Relaxed structures: Fd-3m YIr2(111) on Fm-3m YSb(100)

5 cells of YIr2(111) on 6 of YSb(100), with [1-21] along [011]; the film is strained by −1.1% and −4.8% in the plane and +2.8% along its normal. The learned potential PET-MAD placed the film on the substrate, for up to three pairs of terminations. DFT then relaxed up to 6 Å on each side of the interface, with the rest of the substrate held and the rest of the film rigid, and the same atoms of each slab alone.

The interface (60 Ir, 24 Sb and 54 Y atoms), relaxed in r2SCAN+rVV10:
138
Lattice="-8.7574 0 0 -4.3787 -13.136 0 0 0 38.4" pbc="T T F"
Sb -8.76 -13.128 7.092
Sb -4.381 -13.128 7.092
Sb -8.76 -8.75 7.092
Sb -4.381 -8.75 7.092
Sb -8.76 -4.371 7.092
Sb -4.381 -4.371 7.092
Y -10.95 -10.938 7.341
Y -6.572 -10.938 7.341
Y -6.572 -6.559 7.341
Y -2.193 -6.559 7.341
Y -6.572 -2.181 7.341
Y -2.193 -2.181 7.341
Y -8.757 -13.13 10.25
Y -4.378 -13.13 10.25
Y -8.757 -8.751 10.25
Y -4.378 -8.751 10.25
Y -8.757 -4.372 10.25
Y -4.378 -4.372 10.25
Sb -10.948 -10.94 10.33
Sb -6.569 -10.94 10.33
Sb -6.569 -6.561 10.33
Sb -2.191 -6.561 10.33
Sb -6.569 -2.183 10.33
Sb -2.191 -2.183 10.33
Sb -4.377 -8.755 13.246
Sb -4.391 -4.376 13.347
Sb -8.772 -13.134 13.425
Sb -4.391 -13.134 13.356
Y -10.934 -10.956 13.392
Y -6.598 -10.936 13.373
Sb -8.784 -8.756 13.407
Y -10.932 -6.553 13.39
Y -6.6 -6.571 13.366
Sb -8.772 -4.375 13.425
Y -6.575 -2.194 13.418
Y -2.196 -2.179 13.418
Y -4.439 -8.755 16.188
Y -4.521 -13.112 16.402
Sb -6.58 -6.686 16.446
Y -4.522 -4.407 16.386
Sb -6.579 -10.821 16.468
Y -8.787 -8.749 16.522
Y -8.831 -13.058 16.552
Sb -11.061 -10.89 16.555
Sb -2.309 -6.614 16.552
Y -8.822 -4.459 16.555
Sb -6.629 -2.205 16.576
Sb -2.256 -2.185 16.576
Ir -5.754 -8.803 18.693
Ir -9.945 -11.432 18.84
Ir -9.936 -6.152 18.841
Ir -5.69 -3.464 18.806
Ir -1.3 -0.982 18.81
Y -11.461 -8.79 19.211
Y -7.037 -11.501 19.332
Y -7.036 -6.094 19.328
Y -2.681 -3.57 19.321
Y -7.058 -0.873 19.329
Ir -4.858 -10.147 20.784
Ir -4.86 -7.446 20.784
Ir -4.851 -12.706 20.916
Ir -9.206 -10.073 20.926
Ir -9.205 -7.514 20.927
Ir -4.849 -4.883 20.897
Ir -9.223 -2.249 20.944
Ir -4.845 -2.206 20.945
Ir -9.239 -12.776 20.968
Ir -9.239 -4.812 20.972
Ir -2.627 -6.187 21.146
Ir -11.383 -11.399 21.156
Ir -6.975 -8.798 21.221
Ir -6.997 -3.552 21.226
Ir -2.619 -0.904 21.224
Y -7.064 -11.419 22.639
Y -11.472 -8.795 22.567
Y -7.06 -6.178 22.637
Y -2.709 -3.552 22.633
Y -7.086 -0.908 22.639
Ir -4.193 -11.395 23.23
Ir -4.191 -6.198 23.225
Ir -8.588 -8.796 23.255
Ir -8.584 -3.527 23.265
Ir -4.206 -0.933 23.265
Y -10.027 -11.413 23.789
Y -5.642 -8.797 23.799
Y -10.027 -6.18 23.788
Y -5.647 -3.547 23.805
Y -1.27 -0.913 23.805
Ir -12.258 -12.737 25.457
Ir -7.882 -12.737 25.458
Ir -5.691 -11.428 25.454
Ir -7.88 -10.11 25.457
Ir -3.504 -10.11 25.458
Ir -10.07 -8.801 25.454
Ir -7.882 -7.483 25.458
Ir -3.501 -7.483 25.457
Ir -5.691 -6.173 25.454
Ir -7.88 -4.855 25.457
Ir -3.504 -4.856 25.458
Ir -1.312 -3.546 25.454
Ir -7.882 -2.228 25.458
Ir -3.501 -2.228 25.457
Ir -5.691 -0.919 25.454
Y -10.077 -11.426 27.086
Y -5.698 -8.799 27.086
Y -10.077 -6.172 27.086
Y -5.698 -3.544 27.086
Y -1.319 -0.917 27.086
Ir -7.178 -11.426 27.702
Ir -11.557 -8.798 27.702
Ir -7.178 -6.171 27.702
Ir -2.8 -3.544 27.702
Ir -7.179 -0.917 27.702
Y -4.261 -11.428 28.155
Y -8.639 -8.801 28.155
Y -4.261 -6.173 28.155
Y -8.639 -3.546 28.155
Y -4.261 -0.919 28.155
Ir -6.446 -12.767 29.881
Ir -10.823 -12.729 29.891
Ir -8.665 -11.435 29.897
Ir -10.825 -10.14 29.881
Ir -6.444 -10.102 29.891
Ir -4.286 -8.808 29.897
Ir -10.823 -7.474 29.891
Ir -6.446 -7.513 29.881
Ir -8.665 -6.181 29.897
Ir -2.068 -4.886 29.881
Ir -6.444 -4.847 29.891
Ir -4.286 -3.554 29.897
Ir -6.446 -2.259 29.881
Ir -2.065 -2.22 29.891
Ir -8.665 -0.927 29.897
Y -4.261 -11.437 31.354
Y -8.639 -8.81 31.354
Y -4.261 -6.183 31.354
Y -8.639 -3.555 31.354
Y -4.261 -0.928 31.354

The strained slab of Fd-3m YIr2(111) alone (60 Ir and 30 Y atoms), relaxed in r2SCAN+rVV10:
90
Lattice="-8.7574 0 0 -4.3787 -13.136 0 0 0 25.6" pbc="T T F"
Ir -10.041 -11.427 6.566
Ir -5.663 -8.8 6.565
Ir -10.041 -6.173 6.564
Ir -5.663 -3.545 6.564
Ir -1.284 -0.918 6.565
Y -7.111 -11.426 6.939
Y -11.489 -8.799 6.939
Y -7.11 -6.172 6.939
Y -2.732 -3.544 6.939
Y -7.111 -0.917 6.939
Ir -11.586 -11.423 8.567
Ir -7.207 -8.794 8.565
Ir -2.829 -6.168 8.562
Ir -7.208 -3.542 8.562
Ir -2.829 -0.915 8.565
Ir -4.981 -12.764 8.769
Ir -9.366 -12.728 8.765
Ir -9.359 -10.137 8.77
Ir -4.988 -10.101 8.764
Ir -9.368 -7.474 8.765
Ir -4.98 -7.509 8.77
Ir -9.36 -4.882 8.771
Ir -4.989 -4.846 8.766
Ir -4.981 -2.255 8.77
Ir -9.367 -2.22 8.766
Y -7.172 -11.428 10.313
Y -11.551 -8.8 10.314
Y -7.172 -6.173 10.314
Y -2.794 -3.547 10.314
Y -7.172 -0.92 10.313
Ir -4.247 -11.426 10.92
Ir -8.626 -8.798 10.92
Ir -4.247 -6.171 10.921
Ir -8.626 -3.544 10.921
Ir -4.247 -0.917 10.92
Y -10.098 -11.428 11.462
Y -5.719 -8.801 11.462
Y -10.098 -6.173 11.462
Y -5.719 -3.546 11.462
Y -1.341 -0.919 11.462
Ir -12.266 -12.739 13.134
Ir -7.89 -12.739 13.136
Ir -5.699 -11.43 13.131
Ir -7.887 -10.112 13.134
Ir -3.511 -10.112 13.136
Ir -10.077 -8.802 13.131
Ir -7.89 -7.485 13.136
Ir -3.508 -7.484 13.134
Ir -5.699 -6.175 13.131
Ir -7.887 -4.857 13.134
Ir -3.511 -4.857 13.136
Ir -1.32 -3.548 13.131
Ir -7.89 -2.23 13.136
Ir -3.508 -2.23 13.134
Ir -5.699 -0.921 13.131
Y -10.084 -11.428 14.763
Y -5.705 -8.801 14.763
Y -10.084 -6.173 14.763
Y -5.705 -3.546 14.763
Y -1.327 -0.919 14.763
Ir -7.186 -11.427 15.379
Ir -11.565 -8.8 15.379
Ir -7.186 -6.173 15.379
Ir -2.807 -3.546 15.379
Ir -7.186 -0.919 15.379
Y -4.268 -11.43 15.833
Y -8.647 -8.803 15.833
Y -4.268 -6.175 15.833
Y -8.647 -3.548 15.833
Y -4.268 -0.921 15.833
Ir -6.454 -12.769 17.558
Ir -10.83 -12.731 17.569
Ir -8.672 -11.437 17.575
Ir -10.832 -10.142 17.558
Ir -6.451 -10.103 17.569
Ir -4.294 -8.81 17.575
Ir -10.83 -7.476 17.569
Ir -6.454 -7.515 17.558
Ir -8.672 -6.183 17.575
Ir -2.075 -4.888 17.558
Ir -6.451 -4.849 17.569
Ir -4.294 -3.556 17.575
Ir -6.454 -2.26 17.558
Ir -2.072 -2.222 17.569
Ir -8.672 -0.928 17.575
Y -4.268 -11.439 19.032
Y -8.647 -8.812 19.032
Y -4.268 -6.184 19.032
Y -8.647 -3.557 19.032
Y -4.268 -0.93 19.032

The interface (60 Ir, 24 Sb and 54 Y atoms), relaxed in r2SCAN+rVV10:
138
Lattice="-8.7574 0 0 -4.3787 -13.136 0 0 0 38.4" pbc="T T F"
Sb -8.76 -13.128 7.444
Sb -4.381 -13.128 7.444
Sb -8.76 -8.75 7.444
Sb -4.381 -8.75 7.444
Sb -8.76 -4.371 7.444
Sb -4.381 -4.371 7.444
Y -10.95 -10.938 7.693
Y -6.572 -10.938 7.693
Y -6.572 -6.559 7.693
Y -2.193 -6.559 7.693
Y -6.572 -2.181 7.693
Y -2.193 -2.181 7.693
Y -8.757 -13.13 10.602
Y -4.378 -13.13 10.602
Y -8.757 -8.751 10.602
Y -4.378 -8.751 10.602
Y -8.757 -4.372 10.602
Y -4.378 -4.372 10.602
Sb -10.948 -10.94 10.682
Sb -6.569 -10.94 10.682
Sb -6.569 -6.561 10.682
Sb -2.191 -6.561 10.682
Sb -6.569 -2.183 10.682
Sb -2.191 -2.183 10.682
Sb -13.115 -13.122 13.695
Sb -8.737 -13.128 13.697
Y -10.937 -10.927 13.658
Y -2.197 -6.556 13.66
Y -2.179 -2.188 13.658
Y -6.547 -10.94 13.782
Sb -4.396 -8.752 13.831
Sb -8.705 -8.741 13.754
Y -6.532 -6.557 13.799
Sb -8.705 -4.373 13.755
Sb -4.395 -4.363 13.831
Y -6.547 -2.174 13.781
Sb -10.835 -10.99 16.59
Sb -10.886 -6.553 16.584
Sb -2.079 -2.117 16.591
Y -13.057 -13.134 16.759
Y -8.678 -13.109 16.761
Y -8.766 -8.733 16.828
Y -8.766 -4.373 16.829
Y -4.12 -8.84 17.113
Y -4.122 -4.266 17.113
Sb -6.544 -11.051 17.3
Sb -6.545 -2.054 17.302
Sb -6.517 -6.552 17.482
Y -10.881 -11.736 19.441
Y -2.119 -1.365 19.441
Y -10.861 -6.549 19.493
Y -6.495 -9.09 19.604
Y -6.494 -4.014 19.607
Ir -7.917 -11.863 19.755
Ir -7.917 -1.241 19.756
Ir -7.961 -6.551 19.881
Ir -3.612 -9.095 19.974
Ir -3.61 -4.004 19.975
Y -5.076 -11.775 20.564
Y -5.073 -1.328 20.566
Y -9.452 -9.156 20.704
Y -5.011 -6.551 20.668
Y -9.451 -3.944 20.705
Ir -9.457 -11.857 21.916
Ir -0.699 -1.249 21.921
Ir -9.443 -6.555 22.115
Ir -7.258 -13.095 22.195
Ir -11.611 -10.482 22.22
Ir -7.272 -10.514 22.197
Ir -5.046 -9.192 22.217
Ir -7.245 -7.849 22.201
Ir -7.253 -5.252 22.208
Ir -5.045 -3.92 22.22
Ir -7.268 -2.59 22.187
Ir -2.853 -2.624 22.22
Ir -7.259 -0.007 22.19
Ir -2.874 -7.882 22.291
Ir -2.869 -5.221 22.292
Y -5.037 -11.815 23.873
Y -9.414 -9.198 23.925
Y -5.056 -6.552 23.93
Y -9.414 -3.906 23.926
Y -5.038 -1.288 23.872
Ir -10.855 -11.835 24.364
Ir -6.515 -9.189 24.391
Ir -10.867 -6.552 24.415
Ir -6.513 -3.915 24.392
Ir -2.099 -1.268 24.364
Y -7.962 -11.806 24.99
Y -3.584 -9.179 24.99
Y -7.962 -6.552 24.99
Y -3.584 -3.925 24.99
Y -7.962 -1.298 24.99
Ir -10.162 -13.121 26.636
Ir -5.781 -13.126 26.64
Ir -10.159 -10.499 26.64
Ir -5.784 -10.494 26.636
Ir -10.163 -7.867 26.636
Ir -5.78 -7.872 26.64
Ir -10.159 -5.245 26.64
Ir -5.784 -5.24 26.636
Ir -5.78 -2.618 26.64
Ir -1.405 -2.612 26.636
Ir -12.329 -11.809 26.689
Ir -7.95 -9.182 26.689
Ir -3.571 -6.555 26.689
Ir -7.95 -3.927 26.689
Ir -3.571 -1.3 26.689
Y -7.989 -11.811 28.297
Y -3.61 -9.184 28.297
Y -7.989 -6.557 28.297
Y -3.61 -3.929 28.297
Y -7.989 -1.302 28.297
Ir -5.082 -11.808 28.822
Ir -9.46 -9.181 28.822
Ir -5.082 -6.554 28.822
Ir -9.46 -3.926 28.822
Ir -5.082 -1.299 28.822
Y -10.918 -11.815 29.619
Y -6.539 -9.188 29.619
Y -10.918 -6.56 29.619
Y -6.539 -3.933 29.619
Y -2.16 -1.306 29.619
Ir -8.718 -13.117 30.995
Ir -6.537 -11.82 31.027
Ir -8.72 -10.519 30.985
Ir -4.339 -10.49 30.995
Ir -10.916 -9.193 31.027
Ir -8.718 -7.863 30.995
Ir -4.341 -7.891 30.985
Ir -6.537 -6.566 31.027
Ir -8.72 -5.264 30.985
Ir -4.339 -5.236 30.995
Ir -2.158 -3.938 31.027
Ir -8.718 -2.609 30.995
Ir -4.341 -2.637 30.985
Ir -6.537 -1.311 31.027
Ir -8.72 -0.01 30.985

The strained slab of Fd-3m YIr2(111) alone (60 Ir and 30 Y atoms), relaxed in r2SCAN+rVV10:
90
Lattice="-8.7574 0 0 -4.3787 -13.136 0 0 0 25.6" pbc="T T F"
Y -10.814 -11.789 6.934
Y -6.436 -9.162 6.934
Y -10.815 -6.535 6.934
Y -6.436 -3.908 6.934
Y -2.057 -1.281 6.935
Ir -7.903 -11.794 7.547
Ir -3.524 -9.167 7.547
Ir -7.903 -6.54 7.547
Ir -3.524 -3.914 7.547
Ir -7.903 -1.286 7.547
Y -5.024 -11.79 8.256
Y -9.402 -9.163 8.257
Y -5.024 -6.536 8.257
Y -9.402 -3.909 8.257
Y -5.024 -1.282 8.256
Ir -9.439 -11.795 9.702
Ir -5.06 -9.168 9.702
Ir -9.439 -6.541 9.702
Ir -5.06 -3.913 9.701
Ir -0.682 -1.286 9.702
Ir -11.626 -13.129 9.833
Ir -7.247 -13.083 9.838
Ir -11.625 -10.456 9.838
Ir -7.247 -10.502 9.833
Ir -2.869 -7.874 9.833
Ir -7.247 -7.829 9.838
Ir -7.247 -5.247 9.833
Ir -2.868 -5.202 9.839
Ir -7.247 -2.574 9.838
Ir -2.869 -2.62 9.833
Y -5.031 -11.795 11.512
Y -9.41 -9.167 11.512
Y -5.031 -6.54 11.512
Y -9.41 -3.913 11.512
Y -5.031 -1.286 11.512
Ir -10.863 -11.794 11.988
Ir -6.484 -9.167 11.988
Ir -10.863 -6.54 11.988
Ir -6.484 -3.913 11.988
Ir -2.106 -1.285 11.988
Y -7.95 -11.793 12.597
Y -3.571 -9.166 12.597
Y -7.95 -6.539 12.597
Y -3.571 -3.912 12.597
Y -7.95 -1.284 12.597
Ir -10.15 -13.108 14.243
Ir -5.768 -13.113 14.247
Ir -10.146 -10.486 14.247
Ir -5.771 -10.481 14.243
Ir -10.15 -7.854 14.243
Ir -5.768 -7.859 14.247
Ir -10.146 -5.232 14.247
Ir -5.771 -5.227 14.243
Ir -5.768 -2.604 14.247
Ir -1.393 -2.599 14.243
Ir -12.316 -11.796 14.296
Ir -7.937 -9.169 14.296
Ir -3.558 -6.541 14.296
Ir -7.937 -3.914 14.296
Ir -3.558 -1.287 14.296
Y -7.976 -11.798 15.904
Y -3.597 -9.171 15.904
Y -7.976 -6.543 15.904
Y -3.597 -3.916 15.904
Y -7.976 -1.289 15.904
Ir -5.069 -11.795 16.429
Ir -9.447 -9.168 16.429
Ir -5.069 -6.541 16.429
Ir -9.447 -3.913 16.429
Ir -5.069 -1.286 16.429
Y -10.905 -11.802 17.226
Y -6.527 -9.174 17.226
Y -10.905 -6.547 17.226
Y -6.527 -3.92 17.226
Y -2.148 -1.293 17.226
Ir -13.086 -13.133 18.592
Ir -8.705 -13.104 18.602
Ir -6.524 -11.807 18.634
Ir -8.707 -10.505 18.592
Ir -4.327 -10.477 18.602
Ir -10.903 -9.18 18.634
Ir -4.328 -7.878 18.592
Ir -8.705 -7.85 18.602
Ir -6.524 -6.553 18.634
Ir -8.707 -5.251 18.592
Ir -4.327 -5.223 18.602
Ir -2.146 -3.925 18.634
Ir -8.705 -2.596 18.602
Ir -4.328 -2.624 18.592
Ir -6.524 -1.298 18.634

The interface (60 Ir, 24 Sb and 54 Y atoms), relaxed in r2SCAN+rVV10:
138
Lattice="-8.7574 0 0 -4.3787 -13.136 0 0 0 38.4" pbc="T T F"
Sb -8.76 -13.128 6.824
Sb -4.381 -13.128 6.824
Sb -8.76 -8.75 6.824
Sb -4.381 -8.75 6.824
Sb -8.76 -4.371 6.824
Sb -4.381 -4.371 6.824
Y -10.95 -10.938 7.073
Y -6.572 -10.938 7.073
Y -6.572 -6.559 7.073
Y -2.193 -6.559 7.073
Y -6.572 -2.181 7.073
Y -2.193 -2.181 7.073
Y -8.757 -13.13 9.982
Y -4.378 -13.13 9.982
Y -8.757 -8.751 9.982
Y -4.378 -8.751 9.982
Y -8.757 -4.372 9.982
Y -4.378 -4.372 9.982
Sb -10.948 -10.94 10.062
Sb -6.569 -10.94 10.062
Sb -6.569 -6.561 10.062
Sb -2.191 -6.561 10.062
Sb -6.569 -2.183 10.062
Sb -2.191 -2.183 10.062
Y -10.925 -10.975 13.137
Y -6.591 -10.984 13.1
Sb -8.765 -8.765 13.089
Sb -4.375 -8.775 13.091
Y -6.565 -6.585 13.067
Sb -8.763 -4.389 13.06
Sb -4.38 -4.393 13.094
Y -6.544 -2.176 13.084
Sb -0.006 -0.016 13.076
Y -2.198 -6.577 13.151
Y -2.221 -2.192 13.163
Sb -4.379 -0.014 13.232
Y -8.753 -4.423 16.012
Y -8.761 -0.046 16.036
Y -8.752 -8.767 16.067
Y -4.384 -8.776 16.084
Sb -6.57 -6.594 16.146
Y -4.396 -4.408 16.088
Sb -6.562 -10.962 16.204
Sb -6.592 -2.238 16.164
Sb -10.966 -10.96 16.314
Sb -2.158 -2.271 16.423
Sb -10.95 -6.589 16.541
Y -4.389 -0.053 16.695
Y -6.343 -11.825 19.084
Y -10.873 -9.526 19.086
Y -6.518 -6.806 19.137
Y -2.173 -4.214 19.082
Y -6.712 -1.726 19.113
Ir -4.305 -0.242 19.694
Ir -4.346 -8.114 20.531
Ir -8.677 -10.877 20.601
Ir -8.717 -8.216 20.581
Ir -8.74 -5.56 20.599
Ir -4.335 -5.434 20.649
Ir -4.415 -2.814 20.589
Ir -8.744 -0.27 20.615
Ir -4.182 -10.741 20.684
Ir -8.906 -2.89 20.707
Ir -2.238 -1.421 20.702
Ir -10.768 -12.257 20.771
Ir -6.431 -9.48 20.837
Ir -10.865 -6.887 20.813
Ir -6.549 -4.197 20.781
Y -6.581 -12.117 22.318
Y -10.939 -9.488 22.322
Y -6.596 -6.858 22.338
Y -2.239 -4.209 22.327
Y -6.58 -1.618 22.336
Ir -12.445 -12.134 22.846
Ir -8.076 -9.486 22.842
Ir -3.714 -6.837 22.837
Ir -8.105 -4.24 22.845
Ir -3.694 -1.622 22.832
Y -9.542 -12.112 23.485
Y -5.148 -9.489 23.477
Y -9.548 -6.854 23.479
Y -5.182 -4.234 23.482
Y -0.785 -1.596 23.48
Ir -5.188 -12.113 25.069
Ir -11.758 -10.796 25.073
Ir -7.377 -10.795 25.072
Ir -9.567 -9.486 25.069
Ir -7.379 -8.168 25.073
Ir -2.998 -8.168 25.072
Ir -5.188 -6.859 25.069
Ir -7.377 -5.541 25.072
Ir -3.001 -5.541 25.073
Ir -9.567 -4.232 25.069
Ir -7.379 -2.914 25.073
Ir -2.998 -2.914 25.072
Ir -5.188 -1.605 25.069
Ir -7.376 -0.287 25.072
Ir -3.001 -0.287 25.073
Y -9.58 -12.11 26.754
Y -5.201 -9.483 26.754
Y -9.58 -6.856 26.754
Y -5.201 -4.229 26.754
Y -0.823 -1.601 26.754
Ir -6.672 -12.11 27.29
Ir -11.051 -9.483 27.29
Ir -6.672 -6.856 27.29
Ir -2.293 -4.228 27.29
Ir -6.672 -1.601 27.29
Y -12.521 -12.111 27.881
Y -8.142 -9.484 27.881
Y -3.764 -6.857 27.881
Y -8.142 -4.23 27.881
Y -3.764 -1.603 27.881
Ir -8.143 -12.123 29.515
Ir -10.342 -10.799 29.51
Ir -5.971 -10.801 29.517
Ir -3.764 -9.496 29.515
Ir -10.349 -8.174 29.517
Ir -5.964 -8.171 29.51
Ir -8.143 -6.869 29.515
Ir -10.342 -5.544 29.51
Ir -5.971 -5.546 29.517
Ir -3.764 -4.242 29.515
Ir -5.964 -2.917 29.51
Ir -1.592 -2.919 29.517
Ir -8.143 -1.614 29.515
Ir -5.971 -0.292 29.517
Ir -1.585 -0.29 29.51
Y -12.551 -12.117 31.253
Y -8.172 -9.49 31.253
Y -3.793 -6.863 31.253
Y -8.172 -4.235 31.253
Y -3.793 -1.608 31.253
Ir -9.62 -12.112 31.627
Ir -5.242 -9.485 31.627
Ir -9.62 -6.858 31.627
Ir -5.242 -4.231 31.627
Ir -0.863 -1.603 31.627

The strained slab of Fd-3m YIr2(111) alone (60 Ir and 30 Y atoms), relaxed in r2SCAN+rVV10:
90
Lattice="-8.7574 0 0 -4.3787 -13.136 0 0 0 25.6" pbc="T T F"
Y -6.725 -12.107 6.573
Y -11.104 -9.481 6.573
Y -6.726 -6.853 6.573
Y -2.347 -4.226 6.573
Y -6.726 -1.599 6.573
Ir -11.141 -12.095 7.836
Ir -6.762 -9.468 7.836
Ir -2.384 -6.841 7.836
Ir -6.762 -4.214 7.836
Ir -2.384 -1.586 7.836
Ir -8.931 -10.851 8.136
Ir -4.552 -8.224 8.136
Ir -8.93 -5.597 8.136
Ir -4.552 -2.97 8.136
Ir -0.173 -0.343 8.136
Ir -4.588 -10.78 8.152
Ir -8.967 -8.153 8.152
Ir -4.588 -5.526 8.152
Ir -8.967 -2.898 8.152
Ir -4.588 -0.271 8.152
Y -6.702 -12.13 9.77
Y -11.081 -9.503 9.77
Y -6.702 -6.876 9.77
Y -2.323 -4.249 9.77
Y -6.702 -1.622 9.769
Ir -12.509 -12.129 10.233
Ir -8.131 -9.502 10.233
Ir -3.752 -6.875 10.233
Ir -8.131 -4.247 10.233
Ir -3.752 -1.62 10.233
Y -9.606 -12.129 10.882
Y -5.228 -9.501 10.882
Y -9.606 -6.874 10.882
Y -5.227 -4.247 10.882
Y -0.849 -1.62 10.883
Ir -5.193 -12.132 12.47
Ir -11.763 -10.814 12.474
Ir -7.382 -10.814 12.472
Ir -9.572 -9.505 12.47
Ir -7.385 -8.187 12.474
Ir -3.003 -8.187 12.472
Ir -5.193 -6.877 12.47
Ir -7.382 -5.559 12.472
Ir -3.006 -5.56 12.474
Ir -9.572 -4.25 12.47
Ir -7.385 -2.933 12.474
Ir -3.003 -2.932 12.472
Ir -5.193 -1.623 12.47
Ir -7.382 -0.305 12.472
Ir -3.006 -0.305 12.474
Y -9.585 -12.129 14.155
Y -5.207 -9.502 14.155
Y -9.585 -6.874 14.155
Y -5.207 -4.247 14.155
Y -0.828 -1.62 14.155
Ir -6.678 -12.129 14.691
Ir -11.056 -9.501 14.691
Ir -6.678 -6.874 14.691
Ir -2.299 -4.247 14.691
Ir -6.678 -1.62 14.691
Y -12.526 -12.13 15.282
Y -8.148 -9.503 15.282
Y -3.769 -6.875 15.282
Y -8.148 -4.248 15.282
Y -3.769 -1.621 15.282
Ir -8.148 -12.142 16.916
Ir -10.348 -10.817 16.911
Ir -5.976 -10.819 16.918
Ir -3.769 -9.515 16.916
Ir -10.354 -8.192 16.918
Ir -5.969 -8.19 16.911
Ir -8.148 -6.887 16.916
Ir -10.348 -5.563 16.911
Ir -5.976 -5.565 16.918
Ir -3.769 -4.26 16.916
Ir -5.969 -2.935 16.911
Ir -1.597 -2.938 16.918
Ir -8.148 -1.633 16.916
Ir -5.976 -0.31 16.918
Ir -1.59 -0.308 16.911
Y -12.556 -12.135 18.654
Y -8.177 -9.508 18.654
Y -3.799 -6.881 18.654
Y -8.177 -4.254 18.654
Y -3.799 -1.627 18.654
Ir -9.626 -12.131 19.027
Ir -5.247 -9.504 19.027
Ir -9.626 -6.877 19.027
Ir -5.247 -4.249 19.027
Ir -0.868 -1.622 19.027
